Relaxed surfaces of TcRe3C2 (P63/mmc)

Miller indices refer to the conventional cell with roughly a = 5.7 Å, c = 9.8 Å. A slab's termination, or an adsorbate's site, needn't be the most stable one. Unless it was free, the lattice is the bulk crystal's, which may come from another functional.

A (10-10) slab (24 C, 36 Re and 12 Tc atoms), relaxed in r2SCAN:
72
Lattice="5.6825 0 0 0 9.8283 0 0 0 27.6431" pbc="T T F"
Tc 0 5.962 7.364
Re 2.841 5.978 7.387
Tc 0 8.78 7.364
Re 2.841 8.765 7.387
C 0 2.457 7.457
C 2.841 2.457 7.463
C 1.413 7.371 7.984
C 4.269 7.371 7.984
Re 1.424 1.091 8.079
Re 4.259 1.091 8.079
Re 1.424 3.824 8.079
Re 4.259 3.824 8.079
Re 1.422 5.984 9.693
Re 4.26 5.984 9.693
Re 1.422 8.758 9.693
Re 4.26 8.758 9.693
C 1.429 2.457 9.758
C 4.254 2.457 9.758
Tc 0 1.072 10.539
Re 2.841 1.062 10.538
Tc 0 3.842 10.539
Re 2.841 3.852 10.538
C 0 7.371 10.539
C 2.841 7.371 10.529
C 0 2.457 12.201
C 2.841 2.457 12.188
Re 0 5.977 12.19
Tc 2.841 5.988 12.187
Re 0 8.765 12.19
Tc 2.841 8.755 12.187
Re 1.419 1.063 13.006
Re 4.264 1.063 13.006
Re 1.419 3.851 13.006
Re 4.264 3.851 13.006
C 1.412 7.371 13.003
C 4.27 7.371 13.003
C 1.412 2.457 14.64
C 4.27 2.457 14.64
Re 1.419 5.977 14.637
Re 4.264 5.977 14.637
Re 1.419 8.765 14.637
Re 4.264 8.765 14.637
C 0 7.371 15.442
Re 0 1.063 15.453
Tc 2.841 1.074 15.456
Tc 2.841 3.84 15.456
Re 0 3.851 15.453
C 2.841 7.371 15.455
C 0 2.457 17.104
C 2.841 2.457 17.114
Tc 0 5.986 17.104
Re 2.841 5.977 17.106
Tc 0 8.756 17.104
Re 2.841 8.766 17.106
C 1.429 7.371 17.885
C 4.254 7.371 17.885
Re 1.422 1.07 17.95
Re 4.26 1.07 17.95
Re 1.422 3.844 17.95
Re 4.26 3.844 17.95
Re 1.424 6.005 19.564
Re 4.259 6.005 19.564
Re 1.424 8.738 19.564
Re 4.259 8.738 19.564
C 1.413 2.457 19.659
C 4.269 2.457 19.659
C 0 7.371 20.186
C 2.841 7.371 20.18
Tc 0 1.048 20.279
Re 2.841 1.064 20.256
Tc 0 3.866 20.279
Re 2.841 3.851 20.256

A (10-10) slab with Re3Tc beyond the crystal's formula (22 C, 36 Re and 12 Tc atoms), relaxed in r2SCAN:
70
Lattice="5.6825 0 0 0 9.8283 0 0 0 27.6431" pbc="T T F"
Re 2.841 5.923 7.403
Tc 0 5.981 7.37
Tc 0 8.762 7.37
Re 2.841 8.819 7.403
C 0 2.457 7.45
C 1.435 7.371 7.991
C 4.247 7.371 7.991
Re 1.401 1.061 8.116
Re 4.281 1.061 8.116
Re 1.401 3.853 8.116
Re 4.281 3.853 8.116
C 1.443 2.457 9.714
C 4.239 2.457 9.714
Re 1.416 5.989 9.702
Re 4.267 5.989 9.702
Re 1.416 8.753 9.702
Re 4.267 8.753 9.702
Tc 0 1.072 10.541
Re 2.841 1.067 10.523
Tc 0 3.842 10.541
Re 2.841 3.847 10.523
C 0 7.371 10.55
C 2.841 7.371 10.535
C 0 2.457 12.189
C 2.841 2.457 12.179
Re 0 5.978 12.198
Tc 2.841 5.988 12.19
Re 0 8.765 12.198
Tc 2.841 8.754 12.19
Re 1.421 1.064 13.002
Re 4.261 1.064 13.002
Re 1.421 3.85 13.002
Re 4.261 3.85 13.002
C 1.414 7.371 13.007
C 4.268 7.371 13.007
C 1.414 2.457 14.636
C 4.268 2.457 14.636
Re 1.421 5.978 14.641
Re 4.261 5.978 14.641
Re 1.421 8.765 14.641
Re 4.261 8.765 14.641
Re 0 1.064 15.445
Re 0 3.851 15.445
Tc 2.841 1.074 15.453
Tc 2.841 3.84 15.453
C 0 7.371 15.454
C 2.841 7.371 15.464
C 0 2.457 17.093
C 2.841 2.457 17.108
Tc 0 5.986 17.102
Re 2.841 5.981 17.12
Tc 0 8.756 17.102
Re 2.841 8.762 17.12
Re 1.416 1.075 17.941
Re 4.267 1.075 17.941
Re 1.416 3.839 17.941
Re 4.267 3.839 17.941
C 1.443 7.371 17.929
C 4.239 7.371 17.929
Re 1.401 5.975 19.527
Re 4.281 5.975 19.527
Re 1.401 8.767 19.527
Re 4.281 8.767 19.527
C 1.435 2.457 19.652
C 4.247 2.457 19.652
Re 2.841 1.009 20.24
Re 2.841 3.905 20.24
C 0 7.371 20.193
Tc 0 1.067 20.273
Tc 0 3.848 20.273

A (10-10) slab with Re3Tc beyond the crystal's formula (22 C, 36 Re and 12 Tc atoms), relaxed in r2SCAN:
70
Lattice="5.6825 0 0 0 9.8283 0 0 0 27.6431" pbc="T T F"
Tc 0.002 5.973 7.378
Re 2.842 5.989 7.398
Tc 0.002 8.77 7.378
Re 2.842 8.753 7.398
C 2.871 2.457 7.629
C 5.63 2.457 7.652
C 1.413 7.371 8.044
C 4.269 7.371 8.034
Re 1.417 1.067 8.149
Re 4.243 1.069 8.105
Re 1.417 3.847 8.149
Re 4.243 3.845 8.105
Re 1.423 5.984 9.726
Re 4.262 5.999 9.715
Re 4.262 8.743 9.715
Re 1.423 8.758 9.726
C 1.434 2.457 9.816
Re 2.866 1.039 10.541
Tc 5.662 1.044 10.545
Re 2.866 3.875 10.541
Tc 5.662 3.87 10.545
C 0.003 7.371 10.566
C 2.843 7.371 10.556
C 2.856 2.457 12.144
C 5.667 2.457 12.155
Re 0.004 5.979 12.203
Tc 2.838 5.991 12.197
Re 0.004 8.763 12.203
Tc 2.838 8.751 12.197
Re 1.419 1.067 12.993
Re 4.263 1.063 12.995
Re 1.419 3.847 12.993
Re 4.263 3.851 12.995
C 1.413 7.371 13.019
C 4.271 7.371 13.022
C 1.411 2.457 14.621
C 4.27 2.457 14.624
Re 1.419 5.977 14.648
Re 4.264 5.981 14.65
Re 1.419 8.765 14.648
Re 4.264 8.761 14.65
Tc 2.844 1.077 15.446
Re 5.679 1.065 15.441
Tc 2.844 3.837 15.446
Re 5.679 3.849 15.441
C 0.015 7.371 15.488
C 2.826 7.371 15.499
C 2.84 2.457 17.087
C 5.68 2.457 17.077
Tc 0.021 5.959 17.098
Re 2.817 5.953 17.102
Tc 0.021 8.784 17.098
Re 2.817 8.79 17.102
C 4.249 7.371 17.827
Re 1.42 1.085 17.928
Re 4.259 1.07 17.917
Re 1.42 3.829 17.928
Re 4.259 3.844 17.917
Re 1.439 5.983 19.539
Re 4.265 5.982 19.494
Re 1.439 8.759 19.539
Re 4.265 8.761 19.494
C 1.414 2.457 19.609
C 4.27 2.457 19.599
C 0.053 7.371 19.991
C 2.812 7.371 20.014
Re 2.841 1.075 20.245
Re 2.841 3.839 20.245
Tc 5.681 1.058 20.265
Tc 5.681 3.856 20.265

A (10-10) slab with Re6Tc4 beyond the crystal's formula (20 C, 36 Re and 14 Tc atoms), relaxed in r2SCAN:
70
Lattice="5.6825 0 0 0 9.8283 0 0 0 30.9238" pbc="T T F"
Tc 2.841 2.457 8.286
Tc 0 5.93 9.018
Re 2.841 5.939 9.023
Tc 0 8.811 9.018
Re 2.841 8.802 9.023
C 1.429 7.371 9.612
C 4.253 7.371 9.612
Re 1.38 1.039 9.746
Re 4.303 1.039 9.746
Re 1.38 3.875 9.746
Re 4.303 3.875 9.746
C 1.413 2.457 11.322
C 4.27 2.457 11.322
Re 1.436 5.991 11.346
Re 4.246 5.991 11.346
Re 1.436 8.751 11.346
Re 4.246 8.751 11.346
Tc 0 1.077 12.188
Re 2.841 1.068 12.166
Tc 0 3.836 12.188
Re 2.841 3.846 12.166
C 0 7.371 12.185
C 2.841 7.371 12.18
C 0 2.457 13.835
C 2.841 2.457 13.809
Re 0 5.978 13.834
Tc 2.841 5.989 13.829
Re 0 8.764 13.834
Tc 2.841 8.754 13.829
Re 1.419 1.063 14.639
Re 4.263 1.063 14.639
Re 1.419 3.852 14.639
Re 4.263 3.852 14.639
C 1.413 7.371 14.65
C 4.27 7.371 14.65
C 1.413 2.457 16.274
C 4.27 2.457 16.274
Re 1.419 5.977 16.284
Re 4.263 5.977 16.284
Re 1.419 8.766 16.285
Re 4.263 8.766 16.285
Re 0 1.064 17.09
Tc 2.841 1.075 17.094
Tc 2.841 3.84 17.095
Re 0 3.85 17.09
C 0 7.371 17.089
C 2.841 7.371 17.115
C 0 2.457 18.739
C 2.841 2.457 18.744
Tc 0 5.992 18.736
Tc 0 8.751 18.736
Re 2.841 5.982 18.758
Re 2.841 8.76 18.758
Re 1.436 1.077 19.578
Re 4.246 1.077 19.578
Re 1.436 3.837 19.578
Re 4.246 3.837 19.578
C 1.413 7.371 19.602
C 4.27 7.371 19.602
Re 1.38 5.954 21.178
Re 4.303 5.954 21.178
Re 1.38 8.79 21.178
Re 4.303 8.79 21.178
C 1.429 2.458 21.311
C 4.253 2.458 21.311
Tc 0 1.017 21.906
Re 2.841 1.026 21.901
Tc 0 3.898 21.906
Re 2.841 3.889 21.901
Tc 2.841 7.372 22.638

A (10-10) slab with Re3Tc3 beyond the crystal's formula (22 C, 36 Re and 14 Tc atoms), relaxed in r2SCAN:
72
Lattice="5.6825 0 0 0 9.8283 0 0 0 30.9238" pbc="T T F"
Tc 2.841 2.456 8.216
C 0 2.457 9.038
Tc 0 5.95 9.026
Re 2.841 5.942 9.001
Tc 0 8.793 9.026
Re 2.841 8.801 9.001
C 1.434 7.371 9.636
C 4.248 7.371 9.636
Re 1.387 1.064 9.73
Re 4.295 1.064 9.73
Re 1.387 3.85 9.73
Re 4.295 3.85 9.73
Re 1.433 5.991 11.343
Re 4.249 5.991 11.343
Re 1.433 8.752 11.343
Re 4.249 8.752 11.343
C 1.425 2.457 11.369
C 4.257 2.457 11.369
Tc 0 1.074 12.193
Re 2.841 1.067 12.159
Tc 0 3.84 12.193
Re 2.841 3.847 12.159
C 0 7.371 12.184
C 2.841 7.371 12.178
C 0 2.457 13.844
C 2.841 2.457 13.819
Re 0 5.977 13.833
Tc 2.841 5.988 13.827
Re 0 8.766 13.833
Tc 2.841 8.755 13.827
Re 1.419 1.062 14.643
Re 4.263 1.062 14.643
Re 1.419 3.852 14.643
Re 4.263 3.852 14.643
C 1.415 7.371 14.646
C 4.268 7.371 14.646
C 1.415 2.457 16.278
C 4.268 2.457 16.278
Re 1.419 5.977 16.281
Re 4.263 5.977 16.281
Re 1.419 8.766 16.281
Re 4.263 8.766 16.281
Re 0 1.063 17.091
Tc 2.841 1.073 17.097
Tc 2.841 3.841 17.097
Re 0 3.851 17.091
C 0 7.371 17.08
C 2.841 7.371 17.105
C 0 2.457 18.74
C 2.841 2.457 18.746
Tc 0 5.988 18.731
Tc 0 8.754 18.73
Re 2.841 5.981 18.765
Re 2.841 8.761 18.765
Re 1.433 1.077 19.581
Re 4.249 1.077 19.581
Re 1.433 3.837 19.581
Re 4.249 3.837 19.581
C 1.425 7.371 19.555
C 4.257 7.371 19.555
Re 1.387 5.978 21.194
Re 4.295 5.978 21.194
Re 1.387 8.764 21.194
Re 4.295 8.764 21.194
C 1.434 2.457 21.288
C 4.248 2.457 21.288
Tc 0 1.035 21.898
Re 2.841 1.028 21.923
Tc 0 3.879 21.898
Re 2.841 3.886 21.923
C 0 7.371 21.886
Tc 2.841 7.372 22.708

A (10-10) slab with Re2Tc2 beyond the crystal's formula (32 C, 50 Re and 18 Tc atoms), relaxed in r2SCAN:
100
Lattice="5.6825 0 0 0 19.6566 0 0 0 26.0062" pbc="T T F"
Re 0 1.038 7.517
Tc 2.841 1.019 7.48
C 0 2.447 8.858
C 2.841 2.396 8.889
Re 2.841 18.641 8.945
Tc 0 18.651 8.919
Tc 0 5.953 9.025
Re 2.841 5.964 9.04
Tc 0 8.805 8.994
Re 2.841 8.788 9.018
Tc 0 15.845 9.001
Re 2.841 15.845 9.016
C 0 12.307 9.113
C 2.841 12.309 9.121
C 1.413 7.395 9.569
C 4.27 7.395 9.569
C 1.425 17.211 9.624
C 4.258 17.211 9.624
Re 1.431 3.831 9.675
Re 4.252 3.831 9.675
Re 1.424 10.933 9.736
Re 4.259 10.933 9.736
Re 1.422 13.668 9.738
Re 4.26 13.668 9.738
Re 1.422 1.07 9.799
Re 4.261 1.07 9.799
Re 1.421 5.98 11.314
Re 4.261 5.98 11.314
Re 1.423 8.764 11.326
Re 4.26 8.764 11.326
Re 1.425 15.812 11.343
Re 4.257 15.812 11.343
Re 1.421 18.591 11.344
Re 4.261 18.591 11.344
C 1.429 2.455 11.378
C 4.253 2.455 11.378
C 1.428 12.293 11.416
C 4.255 12.293 11.416
Re 2.841 3.847 12.148
C 2.841 7.371 12.144
Tc 0 1.074 12.211
Re 2.841 1.063 12.207
Tc 0 3.837 12.15
C 0 7.373 12.159
Tc 0 10.905 12.186
Re 2.841 10.895 12.184
Tc 0 13.678 12.191
Re 2.841 13.688 12.189
C 0 17.186 12.175
C 2.841 17.194 12.163
C 0 2.463 13.844
C 2.841 2.47 13.832
Re 0 5.968 13.817
Tc 2.841 5.978 13.815
Re 0 8.761 13.823
Tc 2.841 8.752 13.82
C 2.841 12.283 13.847
Re 0 18.594 13.799
Tc 2.841 18.582 13.796
C 0 12.286 13.862
Re 0 15.81 13.858
Tc 2.841 15.82 13.856
C 1.413 7.363 14.59
C 4.269 7.363 14.59
C 1.412 17.202 14.628
C 4.27 17.202 14.628
Re 1.42 1.066 14.662
Re 4.263 1.066 14.662
Re 1.416 3.845 14.664
Re 4.267 3.845 14.664
Re 1.419 10.893 14.68
Re 4.264 10.893 14.68
Re 1.42 13.677 14.692
Re 4.263 13.677 14.692
Re 1.42 18.586 16.207
Re 4.263 18.586 16.207
Re 1.419 5.988 16.268
Re 4.264 5.988 16.268
Re 1.417 8.724 16.271
Re 4.265 8.724 16.271
Re 1.41 15.825 16.331
Re 4.272 15.825 16.331
C 1.416 2.445 16.382
C 4.266 2.445 16.382
C 1.429 12.261 16.437
C 4.254 12.261 16.437
C 0 7.348 16.885
C 2.841 7.35 16.893
Re 0 3.812 16.99
Tc 2.841 3.812 17.005
Re 0 10.869 16.989
Tc 2.841 10.852 17.012
Re 0 13.693 16.966
Tc 2.841 13.704 16.982
Re 0 1.016 17.061
Tc 2.841 1.006 17.088
C 2.841 17.21 17.148
C 0 17.261 17.117
Tc 0 18.637 18.527
Re 2.841 18.619 18.489

A (10-10) slab with Re6Tc2 beyond the crystal's formula (20 C, 36 Re and 12 Tc atoms), relaxed in r2SCAN:
68
Lattice="5.6825 0 0 0 9.8283 0 0 0 27.6431" pbc="T T F"
Tc 0.016 5.926 7.409
Re 2.867 5.958 7.443
Tc 0.016 8.816 7.409
Re 2.867 8.785 7.443
C 2.908 2.457 7.581
C 1.423 7.371 7.999
C 4.291 7.371 8.021
Re 1.431 1.069 8.157
Re 4.229 1.06 8.157
Re 1.431 3.845 8.157
Re 4.229 3.855 8.157
Re 1.429 5.982 9.73
Re 4.263 6.004 9.731
Re 4.263 8.738 9.731
Re 1.429 8.76 9.73
C 1.408 2.457 9.772
Re 2.852 1.038 10.535
Tc 5.669 1.052 10.53
Re 2.852 3.876 10.535
Tc 5.669 3.862 10.53
C 0.011 7.371 10.57
C 2.842 7.371 10.566
C 2.854 2.457 12.134
C 5.669 2.457 12.149
Re 0.006 5.979 12.207
Tc 2.839 5.99 12.204
Re 0.006 8.763 12.207
Tc 2.839 8.752 12.204
Re 1.418 1.067 12.994
Re 4.265 1.064 12.988
Re 1.418 3.848 12.994
Re 4.265 3.85 12.988
C 1.414 7.371 13.025
C 4.272 7.371 13.024
C 1.411 2.457 14.619
C 4.269 2.457 14.618
Re 4.264 5.981 14.649
Re 4.264 8.762 14.649
Re 1.417 5.978 14.655
Re 1.417 8.764 14.655
Tc 2.844 1.076 15.439
Re 5.677 1.065 15.436
Tc 2.844 3.838 15.439
Re 5.677 3.849 15.436
C 0.014 7.371 15.494
C 2.829 7.371 15.509
C 2.841 2.457 17.077
C 5.671 2.457 17.073
Tc 0.013 5.966 17.113
Re 2.83 5.952 17.108
Tc 0.013 8.776 17.113
Re 2.83 8.79 17.108
Re 1.419 1.09 17.912
Re 4.254 1.068 17.914
Re 1.419 3.824 17.912
Re 4.254 3.846 17.914
C 4.275 7.371 17.871
Re 1.453 5.974 19.486
Re 4.251 5.983 19.487
Re 1.453 8.769 19.486
Re 4.251 8.759 19.487
C 1.391 2.457 19.622
C 4.26 2.457 19.644
C 2.774 7.371 20.062
Re 2.816 1.044 20.2
Tc 5.666 1.012 20.234
Re 2.816 3.871 20.2
Tc 5.666 3.902 20.234

A (10-10) slab with Re6Tc2 beyond the crystal's formula (20 C, 36 Re and 12 Tc atoms), relaxed in r2SCAN:
68
Lattice="5.6825 0 0 0 9.8283 0 0 0 27.6431" pbc="T T F"
Tc 0 5.923 7.37
Re 2.841 5.923 7.394
Tc 0 8.82 7.37
Re 2.841 8.82 7.394
C 1.422 7.371 7.926
C 4.26 7.371 7.926
Re 1.417 1.054 8.153
Re 4.265 1.054 8.153
Re 1.417 3.86 8.153
Re 4.265 3.86 8.153
C 1.43 2.457 9.698
C 4.253 2.457 9.698
Re 1.424 5.987 9.689
Re 4.259 5.987 9.689
Re 1.424 8.755 9.689
Re 4.259 8.755 9.689
Tc 0 1.076 10.548
Re 2.841 1.069 10.54
Tc 0 3.838 10.548
Re 2.841 3.846 10.54
C 0 7.371 10.53
C 2.841 7.371 10.523
C 0 2.457 12.192
C 2.841 2.457 12.182
Re 0 5.978 12.189
Tc 2.841 5.989 12.185
Re 0 8.765 12.189
Tc 2.841 8.753 12.185
Re 1.42 1.064 13.007
Re 4.263 1.064 13.007
Re 1.42 3.85 13.007
Re 4.263 3.85 13.007
C 1.412 7.371 12.999
C 4.271 7.371 12.999
C 1.412 2.457 14.644
C 4.271 2.457 14.644
Re 1.42 5.978 14.636
Re 4.263 5.978 14.636
Re 1.42 8.764 14.636
Re 4.263 8.764 14.636
Re 0 1.064 15.454
Tc 2.841 1.075 15.459
Tc 2.841 3.839 15.459
Re 0 3.85 15.454
C 0 7.371 15.451
C 2.841 7.371 15.461
C 0 2.457 17.113
C 2.841 2.457 17.12
Tc 0 5.99 17.095
Re 2.841 5.983 17.103
Tc 0 8.752 17.095
Re 2.841 8.76 17.103
C 1.43 7.371 17.945
C 4.253 7.371 17.945
Re 1.424 1.073 17.954
Re 4.259 1.073 17.954
Re 1.424 3.841 17.954
Re 4.259 3.841 17.954
Re 1.417 5.968 19.49
Re 4.265 5.968 19.49
Re 1.417 8.775 19.49
Re 4.265 8.775 19.49
C 1.422 2.457 19.717
C 4.26 2.457 19.717
Re 2.841 1.008 20.249
Re 2.841 3.906 20.249
Tc 0 1.009 20.273
Tc 0 3.905 20.273

A (10-10) slab with C2ReTc3 beyond the crystal's formula (36 C, 52 Re and 20 Tc atoms), relaxed in r2SCAN:
108
Lattice="5.6825 0 0 0 19.6566 0 0 0 27.6529" pbc="T T F"
C 1.408 2.478 7.529
C 4.275 2.478 7.529
Re 0 1.141 8.196
Tc 2.841 1.143 8.17
Re 0 3.808 8.212
Tc 2.841 3.809 8.186
Tc 0 18.653 9.728
Re 2.841 18.651 9.745
C 0 2.468 9.812
C 2.841 2.469 9.805
Tc 0 5.932 9.769
Re 2.841 5.934 9.786
Tc 0 8.741 9.825
Re 2.841 8.735 9.846
Tc 0 15.824 9.785
Re 2.841 15.83 9.804
C 0 12.277 9.905
C 2.841 12.275 9.917
C 1.422 17.22 10.4
C 4.26 17.22 10.4
C 1.421 7.354 10.459
C 4.261 7.354 10.459
Re 1.423 10.905 10.539
Re 4.26 10.905 10.539
Re 1.424 13.647 10.519
Re 4.259 13.647 10.519
Re 1.427 1.077 10.592
Re 4.255 1.077 10.592
Re 1.426 3.856 10.611
Re 4.256 3.856 10.611
Re 1.426 15.817 12.111
Re 4.257 15.817 12.111
Re 1.421 18.6 12.143
Re 4.261 18.6 12.143
C 1.43 2.46 12.247
C 4.253 2.46 12.247
Re 1.421 5.974 12.191
Re 4.261 5.974 12.191
Re 1.425 8.753 12.16
Re 4.258 8.753 12.16
C 1.428 12.284 12.205
C 4.255 12.284 12.205
C 2.841 17.205 12.94
Tc 0 1.079 13.038
Re 2.841 1.068 13.038
C 0 7.373 13.01
C 2.841 7.367 12.996
Tc 0 10.898 12.994
Re 2.841 10.887 12.991
Tc 0 13.67 12.977
Re 2.841 13.68 12.974
C 0 17.199 12.951
Tc 0 3.839 13.056
Re 2.841 3.85 13.054
C 2.841 12.284 14.643
Re 0 15.807 14.598
Tc 2.841 15.818 14.597
Re 0 18.589 14.615
Tc 2.841 18.577 14.615
C 0 2.451 14.713
C 2.841 2.458 14.702
Re 0 5.976 14.679
Tc 2.841 5.986 14.676
Re 0 8.769 14.661
Tc 2.841 8.759 14.659
C 0 12.29 14.656
C 1.414 7.373 15.448
C 4.269 7.373 15.448
C 1.412 17.196 15.405
C 4.271 17.196 15.405
Re 1.42 1.057 15.51
Re 4.262 1.057 15.51
Re 1.416 3.84 15.542
Re 4.267 3.84 15.542
Re 1.417 10.904 15.492
Re 4.266 10.904 15.492
Re 1.42 13.682 15.462
Re 4.262 13.682 15.462
Re 1.415 15.8 17.042
Re 4.268 15.8 17.042
Re 1.418 6.009 17.134
Re 4.265 6.009 17.134
Re 1.418 8.751 17.114
Re 4.264 8.751 17.114
Re 1.414 18.58 17.061
Re 4.268 18.58 17.061
C 1.42 12.303 17.194
C 4.263 12.303 17.194
C 1.419 2.437 17.253
C 4.263 2.437 17.253
C 0 7.381 17.736
C 2.841 7.38 17.748
Re 0 3.827 17.849
Re 0 10.921 17.807
Tc 2.841 10.916 17.827
C 0 17.188 17.848
C 2.841 17.189 17.841
Re 0 1.006 17.908
Tc 2.841 1.004 17.925
Tc 2.841 3.832 17.868
Re 0 13.722 17.867
Tc 2.841 13.724 17.883
Re 2.841 15.848 19.441
Tc 0 15.847 19.467
Tc 0 18.514 19.482
Re 2.841 18.515 19.457
C 1.434 17.178 20.124
C 4.249 17.178 20.124

A (10-10) slab with Re2Tc4 beyond the crystal's formula (32 C, 50 Re and 20 Tc atoms), relaxed in r2SCAN:
102
Lattice="9.8283 0 0 0 11.3649 0 0 0 26.0062" pbc="T T F"
Tc 1.019 2.508 7.443
Tc 1.016 8.857 7.444
Re 1.131 11.362 7.569
C 2.532 -0.001 8.895
Tc 8.807 -0.001 8.923
C 2.381 2.811 8.886
C 2.379 8.553 8.887
Tc 5.998 0 9.02
Re 5.996 2.846 9.025
Re 8.845 2.844 8.951
Tc 5.973 5.683 9.021
Tc 8.799 5.684 8.966
Re 5.993 8.517 9.025
Re 8.841 8.521 8.956
C 2.465 5.682 9.087
C 7.406 1.426 9.589
C 7.408 4.266 9.597
C 7.405 7.1 9.601
C 7.403 9.938 9.59
Re 3.843 1.442 9.689
Re 1.095 4.269 9.749
Re 3.841 4.254 9.701
Re 3.841 7.11 9.7
Re 3.844 9.923 9.69
Re 1.072 1.424 9.834
Re 1.094 7.095 9.75
Re 1.071 9.94 9.835
Re 5.979 1.426 11.321
Re 8.757 1.422 11.347
Re 5.982 4.261 11.323
Re 8.764 4.27 11.33
Re 5.984 7.104 11.326
Re 8.764 7.099 11.334
Re 5.98 9.94 11.324
C 2.468 1.427 11.397
C 2.465 4.252 11.386
C 2.462 7.114 11.386
C 2.465 9.936 11.397
Re 8.757 9.938 11.352
C 7.365 2.843 12.148
Re 1.069 2.849 12.199
Re 3.854 2.84 12.163
Tc 1.083 5.683 12.194
Tc 3.849 5.684 12.169
C 7.364 5.684 12.166
Re 1.063 8.515 12.202
Re 3.851 8.525 12.161
C 7.365 8.521 12.155
Tc 1.077 11.364 12.227
Tc 3.85 11.364 12.165
C 7.358 11.364 12.164
Re 5.974 0.002 13.843
C 2.47 2.842 13.842
Tc 5.978 2.843 13.841
Tc 8.751 2.842 13.779
Re 5.977 5.681 13.845
Re 8.765 5.691 13.804
C 2.464 8.523 13.84
Tc 5.98 8.523 13.838
Tc 8.745 8.523 13.813
Re 8.759 11.358 13.807
C 2.463 5.685 13.852
C 2.463 11.363 13.858
C 7.36 1.414 14.61
C 7.363 4.27 14.609
C 7.367 7.092 14.62
C 7.363 9.954 14.62
Re 1.071 1.419 14.659
Re 3.849 1.415 14.685
Re 1.071 4.268 14.655
Re 3.848 4.266 14.682
Re 1.064 7.107 14.672
Re 3.845 7.102 14.68
Re 1.064 9.936 14.677
Re 3.846 9.945 14.683
Re 8.757 1.418 16.172
Re 8.757 4.266 16.171
Re 5.985 1.4 16.317
Re 5.984 4.283 16.316
Re 5.987 7.096 16.306
Re 8.734 7.111 16.256
Re 8.733 9.937 16.257
Re 5.988 9.952 16.306
C 2.423 1.415 16.417
C 2.426 4.268 16.417
C 2.423 7.106 16.406
C 2.42 9.94 16.409
C 7.363 8.524 16.919
Tc 3.83 2.841 16.986
Re 3.835 5.689 16.981
Tc 1.029 8.522 17.04
Tc 3.856 8.523 16.985
Re 3.832 11.36 16.981
C 7.447 0.031 17.12
Tc 1.021 2.842 17.083
C 7.297 2.842 17.111
Re 0.988 5.685 17.051
C 7.449 5.653 17.119
Re 0.984 11.362 17.056
Re 8.697 2.844 18.437
Tc 8.809 0.334 18.563
Tc 8.812 5.349 18.562

A (10-10) slab with C4Re2Tc4 beyond the crystal's formula (36 C, 50 Re and 20 Tc atoms), relaxed in r2SCAN:
106
Lattice="5.6825 0 0 0 19.6566 0 0 0 27.6529" pbc="T T F"
C 1.449 2.46 7.686
C 4.233 2.46 7.686
Tc 2.841 1.192 8.115
Re 0 3.617 8.23
Tc 2.841 3.886 8.224
C 0 2.465 9.84
C 2.841 2.467 9.822
Tc 0 5.921 9.761
Re 2.841 5.928 9.799
Tc 0 8.747 9.83
Re 2.841 8.734 9.845
Tc 0 15.807 9.793
Re 2.841 15.815 9.813
Tc 0 18.644 9.78
Re 2.841 18.693 9.766
C 0 12.272 9.908
C 2.841 12.271 9.917
C 1.417 7.347 10.447
C 4.265 7.347 10.447
C 1.424 17.225 10.38
C 4.259 17.225 10.38
Re 1.423 10.906 10.542
Re 4.259 10.906 10.542
Re 1.423 13.647 10.518
Re 4.259 13.647 10.518
Re 1.422 1.074 10.593
Re 4.26 1.074 10.593
Re 1.412 3.847 10.631
Re 4.271 3.847 10.631
Re 1.426 15.818 12.106
Re 4.256 15.818 12.106
Re 1.42 18.595 12.142
Re 4.263 18.595 12.142
Re 1.42 5.976 12.196
Re 4.263 5.976 12.196
Re 1.422 8.755 12.157
Re 4.261 8.755 12.157
C 1.427 12.282 12.208
C 4.256 12.282 12.208
C 1.424 2.465 12.259
C 4.258 2.465 12.259
C 2.841 17.204 12.94
Tc 0 1.079 13.029
Re 2.841 1.061 13.02
C 0 7.374 13.009
C 2.841 7.366 12.993
Tc 0 10.899 12.996
Re 2.841 10.886 12.992
Tc 0 13.672 12.976
Re 2.841 13.678 12.97
C 0 17.207 12.957
Tc 0 3.842 13.067
Re 2.841 3.847 13.056
C 2.841 12.282 14.644
Re 0 15.81 14.597
Tc 2.841 15.815 14.586
Re 0 18.596 14.633
Tc 2.841 18.577 14.623
C 2.841 2.449 14.696
C 0 2.453 14.713
Re 0 5.979 14.682
Tc 2.841 5.985 14.677
Re 0 8.771 14.66
Tc 2.841 8.758 14.656
C 0 12.29 14.66
C 1.414 7.375 15.445
C 4.268 7.375 15.445
C 1.417 17.191 15.394
C 4.266 17.191 15.394
Re 1.421 1.061 15.511
Re 4.261 1.061 15.511
Re 1.415 3.838 15.547
Re 4.268 3.838 15.547
Re 1.419 10.902 15.496
Re 4.263 10.902 15.496
Re 1.421 13.68 15.457
Re 4.261 13.68 15.457
Re 1.429 15.81 17.022
Re 4.253 15.81 17.022
Re 1.418 6.009 17.135
Re 4.264 6.009 17.135
Re 1.418 8.75 17.111
Re 4.264 8.75 17.111
Re 1.419 18.583 17.06
Re 4.263 18.583 17.06
C 1.424 12.309 17.206
C 4.258 12.309 17.206
C 1.418 2.431 17.273
C 4.265 2.431 17.273
C 0 7.385 17.736
C 2.841 7.385 17.745
Re 0 3.842 17.84
Re 0 10.922 17.808
Tc 2.841 10.91 17.823
C 0 17.19 17.83
C 2.841 17.192 17.813
Re 0 0.963 17.887
Tc 2.841 1.013 17.873
Tc 2.841 3.849 17.86
Re 0 13.729 17.854
Tc 2.841 13.735 17.892
Tc 0 15.77 19.429
Re 2.841 16.039 19.423
Tc 0 18.465 19.538
C 1.392 17.196 19.967
C 4.29 17.196 19.967
